Relaxed surfaces of GdV2O4 (Pnma)

Miller indices refer to the conventional cell with roughly a = 9.2 Å, b = 3.1 Å, c = 10.6 Å. A slab's termination, or an adsorbate's site, needn't be the most stable one. Unless it was free, the lattice is the bulk crystal's, which may come from another functional.

A (213) slab (24 Gd, 96 O and 48 V atoms), relaxed in r2SCAN+rVV10:
168
Lattice="11.0776 0 0 5.0685 13.1035 0 0 0 29.3235" pbc="T T F"
Gd 2.379 5.417 7.914
O 13.315 7.632 8.062
O 4.387 9.625 8.652
O 6.385 4.965 8.944
V 4.618 3.985 9.008
Gd 7.574 6.938 8.962
V 11.59 7.892 8.963
O 2.254 3.546 9.076
O 9.169 5.119 9.147
V 3.907 7.903 9.053
O 9.59 7.898 9.063
O 6.676 2.106 9.395
V 7.879 3.711 9.385
O 6.432 11.605 9.461
O 3.767 5.821 9.558
O 9.34 2.425 9.66
O 11.805 6.106 9.695
O 12.262 12.278 9.745
V 8.124 0.768 9.831
Gd 11.162 3.892 9.846
O 11.687 9.519 9.804
V 6.103 9.863 9.854
Gd 13.875 10.716 9.851
O 2.597 0.881 10.038
V 0.717 0.144 10.132
O 5.646 7.768 10.14
O 14.867 12.785 10.228
V 9.767 9.365 10.448
V 9.878 6.428 10.577
O 13.941 8.296 10.694
V 2.523 2.575 10.854
O 4.535 3.423 10.927
Gd 8.42 12.187 10.967
O 11.602 1.999 11.127
Gd 5.726 5.625 11.105
V 13.429 6.244 11.077
O 7.793 9.771 11.131
O 7.858 6.519 11.165
V 6.104 2.138 11.268
O 7.423 3.703 11.32
O 5.078 0.474 11.415
O 4.822 10.158 11.408
O 1.931 4.333 11.648
V 11.662 12.319 11.729
O 7.703 0.946 11.775
O 10.132 4.755 11.844
O 10.397 10.809 11.79
O 10.019 8.048 11.926
V 4.452 8.308 11.931
Gd 9.501 2.476 12.024
O 6.181 12.539 11.955
Gd 12.206 9.01 12.056
V 15.236 11.947 12.146
O 13.25 11.131 12.163
O 3.929 6.331 12.386
V 8.017 8.106 12.498
V 8.147 5.025 12.688
O 12.23 6.757 12.778
O 2.855 1.981 12.895
V 0.885 1.155 13.042
Gd 3.973 4.086 13.106
Gd 6.654 10.626 13.113
V 11.697 4.764 13.162
O 9.947 0.556 13.263
O 5.758 2.28 13.309
O 6.121 5.035 13.313
O 6.035 8.294 13.259
V 4.48 0.759 13.387
O 8.415 12.127 13.387
O 14.201 8.692 13.481
O 11.316 2.922 13.74
V 9.945 10.862 13.844
O 11.091 12.584 13.818
O 8.69 9.356 13.904
O 8.395 3.323 13.99
O 8.31 6.629 13.983
V 2.752 6.833 14.045
O 4.485 11.059 13.997
Gd 7.805 0.984 14.117
Gd 10.455 7.52 14.133
V 13.541 10.473 14.194
O 11.549 9.649 14.274
O 2.21 4.855 14.449
V 6.306 6.614 14.591
V 6.422 3.527 14.732
O 10.517 5.286 14.874
O 1.178 0.492 15.049
V 15.332 12.772 15.129
Gd 2.272 2.621 15.19
Gd 4.922 9.157 15.206
V 9.976 3.308 15.278
O 4.417 3.512 15.34
O 4.332 6.818 15.332
O 13.31 12.186 15.326
O 4.037 0.785 15.419
O 6.705 10.66 15.505
V 7.851 12.383 15.479
O 12.489 7.22 15.583
O 9.604 1.449 15.842
V 8.247 9.382 15.936
O 9.381 11.117 15.936
O 6.606 5.106 16.01
O 6.969 7.861 16.014
O 6.692 1.847 16.065
O 13.858 9.585 16.06
V 12.108 5.377 16.161
Gd 8.754 6.055 16.217
Gd 11.141 12.618 16.209
V 11.843 8.986 16.281
O 9.872 8.16 16.428
O 11.575 3.384 16.545
V 4.58 5.116 16.635
V 4.71 2.035 16.825
O 8.798 3.81 16.937
V 13.637 11.298 17.178
O 15.622 12.114 17.161
Gd 0.521 1.131 17.267
Gd 3.226 7.665 17.299
V 8.275 1.833 17.392
O 2.708 2.093 17.397
O 11.614 10.706 17.368
O 2.595 5.386 17.479
O 5.024 9.195 17.548
O 7.399 12.435 17.533
V 6.133 10.925 17.594
O 10.796 5.808 17.675
O 7.649 9.667 17.908
O 12.973 13.086 17.915
O 5.304 6.438 18.003
V 6.623 8.003 18.055
O 4.935 0.37 18.193
O 4.869 3.622 18.158
V 10.376 3.897 18.246
Gd 7.001 4.516 18.218
O 12.203 8.142 18.196
O 8.192 6.718 18.396
Gd 9.375 11.057 18.355
V 10.204 7.566 18.469
O 9.864 1.845 18.629
V 2.85 3.713 18.746
V 2.961 0.776 18.875
O 14.006 10.46 19.095
O 7.081 2.374 19.183
V 12.01 9.996 19.191
O 10.13 9.26 19.286
V 6.624 0.277 19.469
O 1.04 0.622 19.518
Gd 12.643 6.249 19.477
V 4.602 9.374 19.492
Gd 14.999 12.529 19.472
O 12 4.035 19.628
O 5.534 10.967 19.579
O 3.387 7.716 19.663
O 8.961 4.32 19.765
V 4.848 6.43 19.939
O 6.051 8.035 19.928
O 11.364 11.64 19.862
O 3.558 5.022 20.176
O 10.473 6.595 20.247
O 3.138 2.243 20.261
V 8.82 2.239 20.27
V 8.11 6.156 20.315
V 1.138 2.249 20.36
Gd 5.153 3.204 20.361
O 6.343 5.177 20.378
O 8.34 0.517 20.671
O 10.49 2.508 21.26
Gd 10.348 4.723 21.409

A (013) slab (24 Gd, 96 O and 48 V atoms, net moment 1.7 μB), relaxed in r2SCAN+rVV10 with the first 64 atoms held:
168
Lattice="9.2115 0 0 0 14.0497 0 0 0 29.4166" pbc="T T F"
V 8.613 0.586 11.937
V 5.204 7.611 11.937
V 0.598 3.41 12.369
V 4.007 10.435 12.369
Gd 6.87 3.747 12.682
O 6.552 6.129 12.703
Gd 6.948 10.772 12.682
O 7.265 13.154 12.703
O 5.741 1.695 12.965
O 8.077 8.72 12.965
O 4.405 4.209 13.096
O 0.201 11.234 13.096
V 8.464 6.677 13.212
V 5.353 13.701 13.212
O 8.415 2.119 13.297
O 3.81 6.904 13.349
O 5.402 9.144 13.297
O 0.796 13.929 13.349
V 3.858 2.346 13.434
V 0.748 9.371 13.434
O 9.01 4.814 13.55
O 4.807 11.839 13.55
O 3.471 0.303 13.68
O 1.135 7.328 13.68
O 1.946 2.894 13.943
O 2.66 9.919 13.943
Gd 2.264 5.276 13.963
Gd 2.342 12.301 13.963
V 5.204 5.613 14.276
V 8.613 12.638 14.276
V 0.598 1.412 14.708
V 4.007 8.437 14.708
Gd 6.87 1.749 15.021
O 6.552 4.131 15.042
Gd 6.948 8.774 15.021
O 7.265 11.156 15.042
O 8.077 6.722 15.305
O 5.741 13.747 15.305
O 4.405 2.211 15.435
O 0.201 9.236 15.435
O 8.415 0.121 15.636
V 8.464 4.678 15.551
O 5.402 7.146 15.636
V 5.353 11.703 15.551
O 3.81 4.906 15.688
O 0.796 11.931 15.688
V 3.858 0.348 15.773
V 0.748 7.373 15.773
O 9.01 2.816 15.889
O 4.807 9.84 15.889
O 1.135 5.33 16.019
O 3.471 12.354 16.019
O 1.946 0.896 16.282
Gd 2.264 3.278 16.303
O 2.66 7.921 16.282
Gd 2.342 10.303 16.303
V 5.204 3.615 16.616
V 8.613 10.64 16.616
V 4.007 6.439 17.048
V 0.598 13.463 17.048
O 6.552 2.133 17.381
Gd 6.948 6.775 17.361
O 7.265 9.158 17.381
Gd 6.87 13.8 17.361
Gd 6.842 0.781 8.093
V 0.589 7.047 8.094
Gd 6.71 7.843 8.054
O 5.73 5.718 8.346
O 6.592 10.049 8.306
O 8.088 12.663 8.342
O 0.163 1.048 8.386
O 7.252 3.053 8.364
O 4.454 8.141 8.441
O 8.348 6.117 8.634
V 8.322 10.73 8.631
O 4.853 1.911 8.712
V 5.528 3.705 8.67
O 9.057 8.78 8.651
O 5.458 13.27 8.773
O 0.891 3.708 8.912
V 3.939 6.309 8.86
V 0.699 13.361 8.871
Gd 2.529 2.242 9.049
O 3.599 4.315 8.999
O 3.79 10.925 8.974
O 1.018 11.317 9.028
Gd 2.257 9.473 9.204
O 2.054 6.856 9.301
O 2.563 13.893 9.329
V 8.719 2.562 9.544
V 5.178 9.658 9.677
V 4.062 12.553 9.83
V 0.623 5.258 10.081
O 7.274 1.082 10.334
O 6.555 8.098 10.328
Gd 6.924 5.771 10.38
Gd 6.932 12.781 10.37
O 8.1 10.714 10.63
O 5.74 3.731 10.654
V 5.333 1.678 10.834
O 4.398 6.184 10.785
V 8.496 8.671 10.829
O 0.183 13.199 10.796
O 0.764 1.881 10.986
O 8.418 4.074 10.968
O 3.784 8.908 11.001
O 5.416 11.156 10.977
V 3.848 4.311 11.091
V 0.762 11.365 11.113
O 9.047 6.764 11.207
O 3.429 2.307 11.259
O 1.165 9.344 11.297
O 4.746 13.826 11.253
Gd 2.341 0.268 11.595
O 1.949 4.888 11.605
Gd 2.259 7.314 11.622
O 2.649 11.927 11.602
O 8.015 4.73 17.683
O 5.781 11.76 17.681
O 4.428 0.238 17.754
O 0.172 7.269 17.766
V 8.454 2.729 17.886
V 5.361 9.748 17.878
O 3.8 2.925 18.006
O 5.403 5.145 18.007
O 0.815 9.968 18.008
O 8.44 12.161 18.027
O 9.004 0.855 18.225
V 0.685 5.364 18.172
O 4.797 7.882 18.207
V 3.885 12.406 18.163
O 1.131 3.329 18.37
O 3.486 10.364 18.359
Gd 2.247 1.257 18.588
Gd 2.316 8.308 18.616
O 2.617 5.996 18.714
O 1.94 12.979 18.684
V 5.207 1.665 18.91
V 8.619 8.757 18.904
V 3.955 4.516 19.355
V 0.56 11.471 19.422
O 6.595 0.144 19.687
O 7.147 7.223 19.676
Gd 6.844 4.602 19.792
Gd 6.832 11.707 19.813
O 8.025 2.715 19.943
O 5.653 9.797 19.967
V 5.297 7.802 20.132
O 8.439 10.313 20.103
V 8.542 0.747 20.171
O 3.763 0.936 20.287
O 0.016 5.288 20.327
O 4.436 12.339 20.266
O 5.245 3.161 20.353
V 0.702 3.335 20.354
O 0.894 7.952 20.362
V 3.753 10.44 20.351
O 4.736 6.003 20.601
O 9.05 12.997 20.63
O 1.153 1.343 20.699
O 3.504 8.456 20.657
O 2.013 11.066 20.683
V 8.627 7.02 20.873
O 2.527 4.092 20.979
Gd 2.529 6.347 21.009
Gd 2.149 13.276 21.013
V 5.252 14.02 21.179
V 3.633 2.592 21.291
